Relaxed structures from a DFT study of interstitial O in HfO2 (Pca21)

They can include metastable forms and reference structures, such as a clean host or a free molecule. Learned potentials proposed many of the starting structures, and made any amorphous part.

A periodic cell (Hf48O97), relaxed in HSE06:
145
Lattice="-5.245 -10.0681 5.0615 -5.245 5.0341 -10.1229 5.245 -5.0341 -10.1229" pbc="T T T"
Hf -0.171 -1.199 -17.682
O -1.38 -4.817 -16.454
O -1.406 0.185 -16.438
O -0.691 -2.161 -15.868
O -3.35 -7.941 -15.18
Hf 0.201 -3.853 -15.184
Hf -2.451 -1.165 -15.163
Hf -2.393 -6.108 -15.086
O -3.848 -5.22 -13.881
O -1.202 -4.811 -13.902
O -3.842 -0.179 -13.915
O -1.208 0.198 -13.911
O -4.532 -2.852 -13.361
O 0.718 -2.856 -13.367
O -1.921 -2.155 -13.343
O -4.645 -8.004 -13.173
O -1.926 -7.135 -13.225
Hf 2.455 -3.857 -12.65
Hf -2.815 -8.889 -12.639
Hf -5.418 -6.215 -12.628
Hf -0.155 -6.214 -12.614
Hf -2.796 -3.841 -12.619
Hf -0.166 -1.168 -12.648
Hf -2.802 1.188 -12.645
O -4.008 -10.281 -11.375
O -1.404 -9.872 -11.388
O -4.031 -5.219 -11.368
O 1.217 -5.219 -11.372
O 3.808 -4.865 -11.369
O -1.4 -4.831 -11.372
O -4.03 -0.175 -11.381
O -1.411 0.208 -11.383
O -5.939 -2.177 -10.892
O -3.351 2.215 -10.851
O -3.302 -7.921 -10.793
O -5.945 -7.204 -10.808
O -0.668 -7.19 -10.788
O -3.324 -2.857 -10.825
O 1.928 -2.865 -10.836
O -0.698 -2.158 -10.833
Hf -2.429 -11.243 -10.106
Hf -5.061 -8.905 -10.125
Hf 0.172 -8.911 -10.107
Hf -2.443 -6.214 -10.113
Hf 2.763 -6.24 -10.108
Hf 0.167 -3.856 -10.115
Hf -5.071 -3.845 -10.12
Hf -2.448 -1.161 -10.118
Hf -5.083 1.175 -10.108
O -3.823 -10.262 -8.854
O -3.83 -5.226 -8.852
O 1.392 -5.23 -8.851
O -6.444 -4.892 -8.905
O -3.837 -0.191 -8.856
O -6.459 0.167 -8.858
O -1.218 0.195 -8.86
O -1.179 -9.912 -8.845
O 3.973 -4.882 -8.822
O -1.217 -4.844 -8.85
O -7.082 -2.248 -8.444
O -1.887 -12.249 -8.292
O -4.544 -7.912 -8.299
O 0.716 -7.897 -8.315
O -7.179 -7.195 -8.301
O -1.917 -7.212 -8.301
O 3.329 -7.222 -8.3
O -4.533 -2.87 -8.298
O 0.702 -2.869 -8.306
O -1.92 -2.172 -8.316
O -4.554 2.141 -8.279
Hf -8.001 -3.949 -7.781
Hf -0.099 -11.294 -7.564
Hf -2.777 -8.912 -7.585
Hf 2.443 -8.895 -7.57
Hf -5.403 -6.229 -7.594
Hf -0.174 -6.214 -7.593
Hf -2.791 -3.863 -7.589
Hf 2.433 -3.873 -7.578
Hf -5.421 -1.179 -7.582
Hf -0.176 -1.18 -7.603
Hf -2.788 1.18 -7.593
O -9.287 -5.082 -6.357
O -6.678 -4.802 -6.367
O -8.463 -2.458 -6.397
O -4.034 -10.253 -6.331
O 1.185 -10.159 -6.301
O -1.415 -9.908 -6.325
O -4.041 -5.221 -6.33
O 1.204 -5.225 -6.322
O -1.412 -4.849 -6.325
O -4.015 -0.197 -6.328
O -1.412 0.174 -6.337
O -0.654 -12.267 -5.758
O -3.332 -7.897 -5.787
O 1.926 -7.872 -5.759
O -5.958 -7.176 -5.777
O -0.715 -7.204 -5.789
O -3.323 -2.872 -5.768
O 1.911 -2.887 -5.776
O -0.706 -2.174 -5.784
O -3.311 2.164 -5.77
O -5.932 -2.134 -5.719
Hf -2.45 -11.242 -5.059
Hf -5.08 -8.882 -5.068
Hf -7.713 -6.167 -5.076
Hf -2.464 -6.208 -5.065
Hf 0.154 -3.863 -5.055
Hf -5.081 -3.85 -5.066
Hf -2.454 -1.178 -5.054
Hf 0.048 -13.995 -4.973
Hf 0.154 -8.87 -5.042
O -3.842 -10.257 -3.82
O -1.217 -9.891 -3.8
O -9.137 -5.277 -3.791
O -3.856 -5.224 -3.804
O -6.489 -4.821 -3.809
O -1.232 -4.843 -3.8
O -3.836 -0.189 -3.79
O -1.213 0.184 -3.796
O -4.544 -7.895 -3.261
O -7.176 -7.195 -3.277
O -1.912 -7.207 -3.272
O -1.928 -12.25 -3.248
O -4.549 -2.869 -3.239
O 0.684 -2.87 -3.238
O -1.921 -2.169 -3.234
Hf -2.79 -8.899 -2.55
Hf -5.431 -6.203 -2.547
Hf -0.171 -6.196 -2.535
Hf -2.803 -3.868 -2.534
Hf -0.177 -1.172 -2.52
O -4.023 -10.275 -1.304
O -1.408 -9.892 -1.284
O -4.035 -5.236 -1.269
O -1.405 -4.838 -1.268
O -3.32 -7.918 -0.755
O -5.965 -7.22 -0.768
O -3.322 -2.884 -0.722
O -0.696 -2.15 -0.694
Hf -5.089 -8.907 -0.053
Hf -2.448 -11.279 -0.037
Hf -2.444 -6.225 -0.017
O -3.863 -10.325 1.206
O -3.809 -5.243 1.283
O -4.527 -7.912 1.67

A periodic cell (Hf48O97, charge -2), relaxed in HSE06:
145
Lattice="-5.245 -10.0681 5.0615 -5.245 5.0341 -10.1229 5.245 -5.0341 -10.1229" pbc="T T T"
Hf -0.182 -1.18 -17.709
O -1.421 -4.835 -16.431
O -1.413 0.188 -16.442
O -0.704 -2.172 -15.884
Hf -2.481 -6.186 -15.174
Hf 0.17 -3.87 -15.182
Hf -2.47 -1.185 -15.179
O -3.794 -5.183 -13.894
O -1.193 -4.851 -13.918
O -3.827 -0.183 -13.935
O -1.21 0.188 -13.915
O -4.535 -7.912 -13.393
O -1.923 -7.202 -13.364
O 0.697 -2.868 -13.366
O -1.925 -2.163 -13.361
O -4.567 -2.857 -13.213
Hf -2.794 -8.903 -12.666
Hf -0.155 -6.228 -12.669
Hf -0.167 -1.168 -12.653
Hf -2.797 1.162 -12.658
Hf -5.369 -6.245 -12.624
Hf -2.775 -3.858 -12.636
Hf 2.453 -3.86 -12.642
O -4.036 -10.264 -11.393
O -1.429 -9.883 -11.39
O -4.003 -5.229 -11.376
O 1.212 -5.224 -11.397
O 3.822 -4.855 -11.381
O -1.382 -4.845 -11.407
O -4.005 -0.201 -11.39
O -1.399 0.2 -11.381
O -3.353 -7.887 -10.886
O -0.709 -7.206 -10.869
O -5.974 -7.194 -10.824
O -3.259 -2.903 -10.772
O 1.917 -2.862 -10.846
O -0.695 -2.153 -10.843
O -3.329 2.17 -10.838
O -5.746 -2.037 -10.511
Hf -2.455 -6.203 -10.156
Hf -2.441 -11.251 -10.12
Hf -5.087 -8.898 -10.136
Hf 0.168 -8.882 -10.114
Hf 2.794 -6.229 -10.108
Hf -5.04 -3.863 -10.072
Hf 0.179 -3.844 -10.143
Hf -2.446 -1.17 -10.109
Hf -5.063 1.181 -10.092
O -3.838 -10.258 -8.872
O -1.214 -9.883 -8.853
O -3.829 -5.226 -8.86
O 1.414 -5.192 -8.881
O -1.23 -4.814 -8.893
O -6.463 -4.856 -8.849
O 4.033 -4.85 -8.847
O -3.829 -0.181 -8.85
O -6.481 0.21 -8.822
O -1.2 0.204 -8.848
O -4.558 -7.891 -8.38
O 0.74 -7.865 -8.371
O -1.915 -7.214 -8.403
O -1.928 -12.247 -8.329
O -7.182 -7.204 -8.306
O 3.307 -7.2 -8.265
O 0.702 -2.843 -8.323
O -1.914 -2.14 -8.286
O -4.534 2.168 -8.264
O -4.54 -2.895 -8.218
O -7.192 -2.151 -8.217
Hf -0.159 -6.178 -7.677
Hf -2.799 -8.884 -7.619
Hf 2.408 -8.913 -7.555
Hf -5.416 -6.23 -7.579
Hf -8.062 -3.854 -7.592
Hf 2.445 -3.864 -7.573
Hf -2.785 -3.846 -7.592
Hf -5.441 -1.181 -7.593
Hf -0.136 -1.148 -7.581
Hf -2.785 1.17 -7.573
Hf -0.175 -11.229 -7.549
O -4.04 -5.198 -6.359
O -4.042 -10.253 -6.335
O 1.173 -10.239 -6.303
O -1.467 -9.871 -6.308
O -9.275 -5.227 -6.318
O 1.203 -5.218 -6.344
O -6.664 -4.843 -6.328
O -1.395 -4.826 -6.347
O -4.033 -0.194 -6.326
O -1.407 0.181 -6.31
O -3.452 -7.817 -5.966
O -0.69 -7.197 -6.035
O -0.73 -12.265 -5.786
O -5.971 -7.202 -5.767
O -8.57 -2.871 -5.751
O -3.305 -2.876 -5.758
O 1.907 -2.858 -5.754
O -0.683 -2.169 -5.765
O -3.315 2.16 -5.763
O 1.87 -7.892 -5.716
O -5.939 -2.149 -5.745
Hf 0.158 -13.937 -5.071
Hf -5.049 -8.899 -5.059
Hf -2.42 -6.257 -5.147
Hf -7.702 -6.207 -5.063
Hf -5.068 -3.857 -5.077
Hf -2.45 -11.24 -5.008
Hf 0.168 -3.884 -5.042
Hf -2.441 -1.198 -5.045
Hf 0.006 -8.775 -4.934
O -1.714 -7.806 -4.013
O -3.812 -10.202 -3.798
O -1.1 -10.119 -3.812
O -3.836 -5.264 -3.841
O -9.086 -5.236 -3.794
O -1.224 -4.969 -3.804
O -6.462 -4.836 -3.802
O -3.827 -0.197 -3.796
O -1.232 0.148 -3.764
O -4.528 -2.89 -3.257
O -1.925 -12.288 -3.209
O -4.513 -7.864 -3.236
O -7.16 -7.201 -3.238
O 0.677 -2.904 -3.215
O -1.905 -2.233 -3.244
Hf -5.414 -6.184 -2.537
Hf -2.788 -3.942 -2.529
Hf -0.175 -1.204 -2.499
Hf -2.747 -8.694 -2.437
Hf -0.249 -6.221 -2.388
O -2.222 -6.733 -2.043
O -4.014 -10.239 -1.264
O -1.357 -9.799 -1.264
O -4.082 -5.168 -1.259
O -1.312 -4.644 -1.206
O -5.925 -7.209 -0.722
O -3.325 -2.848 -0.744
O -0.662 -2.104 -0.631
O -3.314 -8.041 -0.389
Hf -2.458 -11.204 -0.01
Hf -2.417 -6.225 -0.022
Hf -5.097 -8.909 0.059
O -3.867 -10.31 1.292
O -3.853 -5.234 1.267
O -4.612 -7.945 1.924

A periodic cell (Hf48O97), relaxed in DD-r2SCAN (21.2% exact exchange):
145
Lattice="-5.2256 -10.0338 5.043 -5.2256 5.0169 -10.086 5.2256 -5.0169 -10.086" pbc="T T T"
Hf -0.169 -1.19 -17.618
O -1.369 -4.796 -16.394
O -1.393 0.192 -16.381
O -3.299 -2.834 -15.811
O -0.683 -2.145 -15.799
O -3.318 -7.933 -15.104
Hf 0.198 -3.84 -15.129
Hf -2.442 -1.156 -15.109
Hf -2.389 -6.085 -15.033
O -1.206 -4.785 -13.853
O -3.834 -0.182 -13.866
O -1.21 0.206 -13.862
O -3.843 -5.207 -13.832
O 0.709 -2.851 -13.306
O -4.522 -2.848 -13.301
O -1.92 -2.137 -13.283
O -1.926 -7.096 -13.159
O -4.634 -7.981 -13.112
Hf -2.802 -8.857 -12.595
Hf -5.397 -6.19 -12.583
Hf -0.153 -6.187 -12.569
Hf -2.784 -3.827 -12.575
Hf 2.447 -3.843 -12.605
Hf -0.164 -1.159 -12.603
Hf -2.789 1.184 -12.6
O -3.984 -10.249 -11.336
O -1.391 -9.829 -11.348
O -4.007 -5.205 -11.329
O 1.221 -5.203 -11.332
O -1.385 -4.805 -11.332
O 3.804 -4.839 -11.33
O -4.006 -0.177 -11.342
O -1.397 0.216 -11.344
O -5.916 -7.169 -10.756
O -3.304 -2.853 -10.775
O 1.93 -2.86 -10.784
O -5.91 -2.159 -10.841
O -0.687 -2.139 -10.781
O -3.331 2.202 -10.8
O -3.281 -7.899 -10.741
O -0.657 -7.155 -10.736
Hf -2.42 -11.2 -10.07
Hf -5.042 -8.874 -10.09
Hf 0.172 -8.88 -10.071
Hf -2.433 -6.188 -10.079
Hf 2.753 -6.212 -10.072
Hf -5.052 -3.832 -10.085
Hf 0.167 -3.841 -10.078
Hf -2.439 -1.152 -10.083
Hf -5.064 1.172 -10.072
O -6.424 -4.869 -8.876
O -3.816 -10.23 -8.823
O -1.181 -9.87 -8.814
O -3.822 -5.212 -8.822
O 1.381 -5.215 -8.82
O 3.953 -4.856 -8.794
O -1.219 -4.819 -8.819
O -3.83 -0.194 -8.825
O -6.442 0.176 -8.826
O -1.22 0.203 -8.83
O -7.062 -2.229 -8.403
O -4.532 -7.891 -8.256
O 0.707 -7.875 -8.272
O -7.158 -7.159 -8.258
O -1.916 -7.177 -8.259
O 3.311 -7.186 -8.259
O -4.523 -2.866 -8.256
O 0.693 -2.864 -8.263
O -1.919 -2.154 -8.275
O -1.885 -12.197 -8.248
O -4.543 2.129 -8.237
Hf -7.972 -3.934 -7.754
Hf -2.765 -8.88 -7.559
Hf -5.381 -6.203 -7.568
Hf -0.172 -6.189 -7.566
Hf 2.426 -3.859 -7.55
Hf -2.779 -3.849 -7.563
Hf -5.4 -1.171 -7.555
Hf -0.175 -1.171 -7.576
Hf -2.777 1.177 -7.566
Hf -0.098 -11.25 -7.535
Hf 2.437 -8.863 -7.544
O -8.429 -2.463 -6.36
O -4.01 -10.221 -6.308
O 1.191 -10.13 -6.277
O -1.4 -9.865 -6.303
O -4.017 -5.206 -6.309
O 1.208 -5.211 -6.3
O -9.244 -5.069 -6.334
O -6.645 -4.776 -6.345
O -1.399 -4.824 -6.303
O -3.994 -0.199 -6.306
O -1.399 0.181 -6.316
O -3.312 -7.875 -5.754
O -0.705 -7.17 -5.756
O -0.697 -2.156 -5.751
O -0.641 -12.213 -5.72
O -5.929 -7.141 -5.744
O -3.305 -2.866 -5.736
O 1.912 -2.883 -5.742
O -5.907 -2.118 -5.686
O -3.292 2.152 -5.736
Hf -5.061 -8.85 -5.05
Hf -7.685 -6.14 -5.059
Hf 0.052 -13.945 -4.956
Hf -2.441 -11.198 -5.041
Hf 0.154 -8.84 -5.025
Hf -2.454 -6.182 -5.048
Hf -5.064 -3.836 -5.049
Hf 0.153 -3.849 -5.038
Hf -2.445 -1.17 -5.037
O -3.836 -10.225 -3.807
O -1.22 -9.848 -3.787
O -9.109 -5.263 -3.778
O -3.848 -5.209 -3.791
O -6.471 -4.797 -3.796
O -1.234 -4.818 -3.788
O -3.83 -0.191 -3.778
O -1.216 0.193 -3.784
O -7.155 -7.16 -3.254
O -1.927 -12.196 -3.222
O -4.533 -7.873 -3.237
O -1.912 -7.172 -3.248
O -4.539 -2.864 -3.215
O 0.676 -2.865 -3.214
O -1.92 -2.151 -3.211
Hf -2.778 -8.867 -2.541
Hf -5.41 -6.178 -2.538
Hf -0.169 -6.171 -2.527
Hf -2.792 -3.854 -2.525
Hf -0.175 -1.163 -2.511
O -4 -10.243 -1.3
O -1.394 -9.849 -1.28
O -4.011 -5.222 -1.265
O -1.391 -4.813 -1.265
O -5.936 -7.185 -0.754
O -3.3 -7.897 -0.739
O -3.302 -2.879 -0.708
O -0.686 -2.132 -0.68
Hf -5.07 -8.876 -0.053
Hf -2.439 -11.236 -0.038
Hf -2.435 -6.198 -0.018
O -3.856 -10.293 1.201
O -3.802 -5.228 1.277
O -4.516 -7.888 1.676

A periodic cell (Hf48O97, charge -2), relaxed in DD-r2SCAN (21.2% exact exchange):
145
Lattice="-5.2256 -10.0338 5.043 -5.2256 5.0169 -10.086 5.2256 -5.0169 -10.086" pbc="T T T"
Hf -0.18 -1.172 -17.647
O -1.406 -4.81 -16.375
O -1.399 0.194 -16.386
O -0.695 -2.156 -15.815
Hf -2.472 -6.162 -15.123
Hf 0.169 -3.858 -15.13
Hf -2.462 -1.178 -15.125
O -1.197 -4.826 -13.871
O -3.825 -0.193 -13.883
O -1.215 0.194 -13.869
O -3.792 -5.17 -13.847
O -4.525 -7.892 -13.333
O -1.922 -7.169 -13.305
O 0.688 -2.865 -13.306
O -1.925 -2.147 -13.3
O -4.558 -2.856 -13.148
Hf -2.782 -8.873 -12.622
Hf -5.349 -6.219 -12.579
Hf -0.153 -6.203 -12.625
Hf -2.765 -3.847 -12.593
Hf 2.445 -3.848 -12.6
Hf -0.166 -1.161 -12.61
Hf -2.786 1.157 -12.613
O -4.011 -10.235 -11.355
O -1.414 -9.843 -11.35
O 1.216 -5.211 -11.359
O -1.368 -4.821 -11.369
O -3.981 -0.204 -11.35
O -3.98 -5.214 -11.337
O 3.816 -4.832 -11.343
O -1.384 0.208 -11.343
O -3.333 -7.867 -10.836
O -5.944 -7.161 -10.775
O -0.699 -7.172 -10.82
O 1.917 -2.858 -10.797
O -0.685 -2.136 -10.792
O -3.308 2.157 -10.787
O -3.24 -2.899 -10.72
O -5.717 -2.016 -10.455
Hf -2.431 -11.209 -10.086
Hf -5.067 -8.869 -10.102
Hf 0.168 -8.853 -10.08
Hf -2.446 -6.179 -10.12
Hf 2.783 -6.203 -10.074
Hf 0.179 -3.831 -10.109
Hf -2.436 -1.161 -10.074
Hf -5.044 1.178 -10.056
Hf -5.022 -3.847 -10.037
O 1.403 -5.177 -8.853
O -1.232 -4.79 -8.864
O -3.832 -10.228 -8.843
O -1.216 -9.842 -8.822
O -3.823 -5.212 -8.83
O -6.445 -4.831 -8.817
O 4.011 -4.826 -8.819
O -3.821 -0.183 -8.819
O -6.466 0.218 -8.794
O -1.203 0.211 -8.819
O -1.913 -7.18 -8.363
O -1.927 -12.195 -8.287
O -4.546 -7.871 -8.342
O 0.733 -7.843 -8.334
O -7.16 -7.171 -8.264
O 0.694 -2.84 -8.282
O 3.288 -7.166 -8.223
O -4.53 -2.892 -8.175
O -7.172 -2.131 -8.171
O -1.912 -2.123 -8.244
O -4.523 2.154 -8.222
Hf -0.157 -6.155 -7.653
Hf -2.789 -8.855 -7.594
Hf -5.393 -6.205 -7.554
Hf -8.03 -3.842 -7.569
Hf -2.772 -3.832 -7.567
Hf -5.418 -1.171 -7.569
Hf -0.133 -1.14 -7.556
Hf -0.173 -11.189 -7.524
Hf 2.4 -8.883 -7.53
Hf 2.438 -3.852 -7.548
Hf -2.772 1.166 -7.548
O -4.016 -10.223 -6.315
O 1.177 -10.209 -6.283
O -1.452 -9.828 -6.282
O -9.231 -5.213 -6.299
O -4.016 -5.183 -6.338
O 1.209 -5.205 -6.323
O -6.63 -4.818 -6.308
O -1.38 -4.799 -6.328
O -4.008 -0.199 -6.305
O -1.391 0.188 -6.291
O -0.677 -7.163 -6.009
O -3.437 -7.792 -5.943
O -0.719 -12.213 -5.752
O 1.869 -7.873 -5.68
O -5.942 -7.168 -5.735
O -8.531 -2.867 -5.72
O -3.284 -2.873 -5.726
O 1.908 -2.857 -5.721
O -0.672 -2.152 -5.734
O -5.908 -2.131 -5.713
O -3.294 2.146 -5.73
Hf 0.159 -13.89 -5.055
Hf -2.411 -6.229 -5.136
Hf -5.049 -3.843 -5.061
Hf -2.442 -11.2 -4.992
Hf -5.03 -8.867 -5.043
Hf -7.672 -6.182 -5.047
Hf 0.167 -3.871 -5.026
Hf -2.432 -1.189 -5.031
Hf 0.003 -8.745 -4.917
O -1.71 -7.771 -4.004
O -3.806 -10.173 -3.788
O -1.113 -10.07 -3.785
O -3.826 -5.253 -3.828
O -9.059 -5.223 -3.783
O -1.227 -4.946 -3.793
O -6.443 -4.814 -3.791
O -3.82 -0.2 -3.785
O -1.234 0.156 -3.755
O -1.923 -12.237 -3.186
O -4.497 -7.845 -3.213
O -7.137 -7.168 -3.215
O -4.517 -2.887 -3.235
O 0.669 -2.901 -3.193
O -1.904 -2.216 -3.223
Hf -5.389 -6.162 -2.53
Hf -2.776 -3.928 -2.522
Hf -0.173 -1.197 -2.493
Hf -2.724 -8.672 -2.436
Hf -0.244 -6.194 -2.382
O -2.207 -6.719 -2.031
O -3.987 -10.208 -1.265
O -1.341 -9.759 -1.256
O -4.058 -5.155 -1.255
O -1.3 -4.625 -1.209
O -5.894 -7.176 -0.708
O -3.306 -2.844 -0.732
O -0.653 -2.09 -0.618
O -3.288 -8.023 -0.368
Hf -2.448 -11.164 -0.011
Hf -2.41 -6.203 -0.02
Hf -5.075 -8.88 0.055
O -3.861 -10.282 1.284
O -3.847 -5.222 1.261
O -4.602 -7.925 1.929

A periodic cell (Hf48O97), relaxed in r2SCAN:
145
Lattice="-5.2462 -10.0603 5.0588 -5.2462 5.0301 -10.1176 5.2462 -5.0301 -10.1176" pbc="T T T"
Hf -0.17 -1.194 -17.676
O -1.378 -4.804 -16.445
O -1.402 0.195 -16.43
O -3.31 -2.84 -15.859
O -0.683 -2.15 -15.848
Hf 0.201 -3.849 -15.179
Hf -2.451 -1.159 -15.158
O -3.347 -7.939 -15.141
Hf -2.396 -6.098 -15.079
O -3.853 -5.221 -13.871
O -1.206 -4.796 -13.894
O -3.845 -0.184 -13.907
O -1.21 0.208 -13.903
O -4.541 -2.854 -13.341
O 0.711 -2.858 -13.348
O -1.929 -2.144 -13.324
O -4.651 -8.001 -13.152
O -1.933 -7.118 -13.199
Hf -2.813 -8.881 -12.637
Hf -5.419 -6.205 -12.624
Hf -0.153 -6.204 -12.611
Hf 2.456 -3.853 -12.647
Hf -2.796 -3.837 -12.615
Hf -0.165 -1.162 -12.645
Hf -2.801 1.188 -12.642
O -4.004 -10.278 -11.37
O -1.4 -9.853 -11.381
O -4.028 -5.221 -11.361
O 1.221 -5.219 -11.365
O 3.812 -4.852 -11.365
O -1.395 -4.816 -11.365
O -4.026 -0.179 -11.375
O -1.407 0.219 -11.377
O -5.932 -2.165 -10.874
O -3.293 -7.919 -10.774
O -5.937 -7.189 -10.789
O -0.658 -7.176 -10.769
O -3.315 -2.859 -10.807
O 1.938 -2.866 -10.819
O -0.689 -2.146 -10.815
O -3.342 2.209 -10.833
Hf -2.427 -11.23 -10.104
Hf -5.061 -8.898 -10.124
Hf 0.173 -8.904 -10.103
Hf -2.442 -6.205 -10.112
Hf 2.764 -6.23 -10.106
Hf 0.168 -3.851 -10.112
Hf -5.071 -3.842 -10.119
Hf -2.448 -1.155 -10.117
Hf -5.084 1.175 -10.106
O -6.444 -4.881 -8.901
O -3.841 -0.196 -8.85
O -6.463 0.177 -8.852
O -1.221 0.205 -8.856
O -3.825 -10.259 -8.849
O -1.179 -9.896 -8.838
O -3.831 -5.227 -8.847
O 1.391 -5.23 -8.845
O 3.972 -4.868 -8.819
O -1.219 -4.831 -8.845
O -7.093 -2.236 -8.428
O -1.894 -12.23 -8.275
O -4.551 -7.91 -8.282
O 0.709 -7.895 -8.298
O -7.187 -7.18 -8.284
O -1.924 -7.198 -8.285
O 3.323 -7.206 -8.284
O -4.543 -2.872 -8.281
O 0.695 -2.871 -8.289
O -1.928 -2.161 -8.3
O -4.563 2.135 -8.262
Hf -8.003 -3.948 -7.78
Hf -0.096 -11.284 -7.56
Hf -2.775 -8.905 -7.585
Hf 2.445 -8.887 -7.568
Hf -5.402 -6.221 -7.594
Hf -0.173 -6.205 -7.592
Hf -2.791 -3.859 -7.588
Hf 2.435 -3.868 -7.576
Hf -5.422 -1.174 -7.581
Hf -0.176 -1.174 -7.602
Hf -2.788 1.18 -7.592
O -9.285 -5.08 -6.353
O -6.677 -4.786 -6.362
O -8.456 -2.457 -6.397
O -4.031 -10.249 -6.327
O 1.188 -10.154 -6.294
O -1.411 -9.889 -6.32
O -4.038 -5.221 -6.326
O 1.208 -5.226 -6.318
O -1.409 -4.835 -6.321
O -4.014 -0.202 -6.324
O -1.41 0.182 -6.334
O -3.324 -7.895 -5.772
O -5.951 -7.16 -5.762
O -0.707 -7.188 -5.774
O -3.317 -2.873 -5.753
O 1.921 -2.89 -5.759
O -0.698 -2.163 -5.769
O -3.303 2.158 -5.754
O -0.646 -12.247 -5.742
O -5.928 -2.123 -5.702
Hf -2.451 -11.228 -5.059
Hf -5.08 -8.873 -5.069
Hf -7.715 -6.157 -5.076
Hf -2.464 -6.198 -5.066
Hf 0.154 -3.859 -5.055
Hf -5.083 -3.846 -5.066
Hf -2.454 -1.173 -5.055
Hf 0.049 -13.983 -4.976
Hf 0.154 -8.861 -5.041
O -3.847 -10.254 -3.818
O -1.221 -9.873 -3.797
O -9.141 -5.279 -3.788
O -3.859 -5.224 -3.801
O -6.493 -4.808 -3.806
O -1.235 -4.829 -3.798
O -3.84 -0.194 -3.788
O -1.217 0.194 -3.795
O -7.184 -7.18 -3.264
O -1.92 -7.192 -3.258
O -1.935 -12.23 -3.233
O -4.552 -7.892 -3.248
O -4.557 -2.871 -3.224
O 0.676 -2.873 -3.224
O -1.929 -2.158 -3.221
Hf -2.79 -8.891 -2.552
Hf -5.431 -6.194 -2.548
Hf -0.17 -6.187 -2.536
Hf -2.803 -3.864 -2.535
Hf -0.176 -1.167 -2.522
O -4.019 -10.273 -1.303
O -1.403 -9.873 -1.282
O -4.032 -5.238 -1.266
O -1.401 -4.824 -1.267
O -5.958 -7.206 -0.757
O -3.312 -7.917 -0.743
O -3.312 -2.887 -0.709
O -0.686 -2.138 -0.681
Hf -5.089 -8.9 -0.057
Hf -2.447 -11.266 -0.041
Hf -2.444 -6.215 -0.021
O -3.868 -10.325 1.206
O -3.811 -5.245 1.284
O -4.538 -7.911 1.678
